Relaxed point defects in NiCoSi4 (P4/mmm)

Each is one defect in a periodic cell, named by the atoms that it adds and removes. Nearby atoms may have rearranged, and its site needn't be the most stable one. Unless it was free, the lattice is the bulk crystal's, which may come from another functional.

One interstitial H atom (Co8HNi8Si32), relaxed in r2SCAN with the lattice free:
49
Lattice="7.5734 0 5.3102 7.5734 0 -5.3102 0 7.5734 -5.3102" pbc="T T T"
Si 7.572 5.653 -9.268
Si 5.656 7.568 -9.268
Si 7.569 5.674 -6.658
Si 5.678 7.565 -6.658
Ni 7.559 3.798 -5.289
Ni 11.375 3.798 -5.289
Ni 3.801 7.555 -5.289
Ni 15.132 7.555 -5.289
H 9.467 1.89 -4.232
Si 3.771 1.89 -3.951
Si 7.465 1.89 -3.975
Si 1.894 3.767 -3.951
Si 5.656 3.785 -3.958
Si 13.278 3.785 -3.958
Si 9.467 3.892 -3.975
Si 3.789 5.653 -3.958
Si 7.572 5.7 -3.958
Si 11.362 5.7 -3.958
Si 1.894 7.461 -3.975
Si 5.704 7.568 -3.958
Co 9.467 1.89 -2.783
Co 5.68 5.677 -2.661
Co 13.254 5.677 -2.661
Co 1.894 1.89 -2.625
Co 5.648 1.89 -2.639
Co 1.894 5.645 -2.639
Co 9.467 5.708 -2.639
Si 9.467 0.001 -1.382
Si 7.578 1.89 -1.382
Si 11.356 1.89 -1.382
Si 9.467 3.778 -1.382
Si 1.894 0 -1.327
Si 0.003 1.89 -1.327
Si 3.784 1.89 -1.327
Si 1.894 3.78 -1.327
Si 5.678 3.788 -1.348
Si 13.256 3.788 -1.348
Si 3.792 5.674 -1.348
Si 7.569 5.679 -1.348
Si 11.365 5.679 -1.348
Si 5.683 7.565 -1.348
Ni 7.59 0.013 -0.02
Ni 11.343 0.013 -0.02
Ni 7.59 3.766 -0.02
Ni 11.343 3.766 -0.02
Si 3.896 1.89 1.335
Si 9.467 0.013 1.359
Si 7.59 1.89 1.359
Co 5.712 1.89 2.671
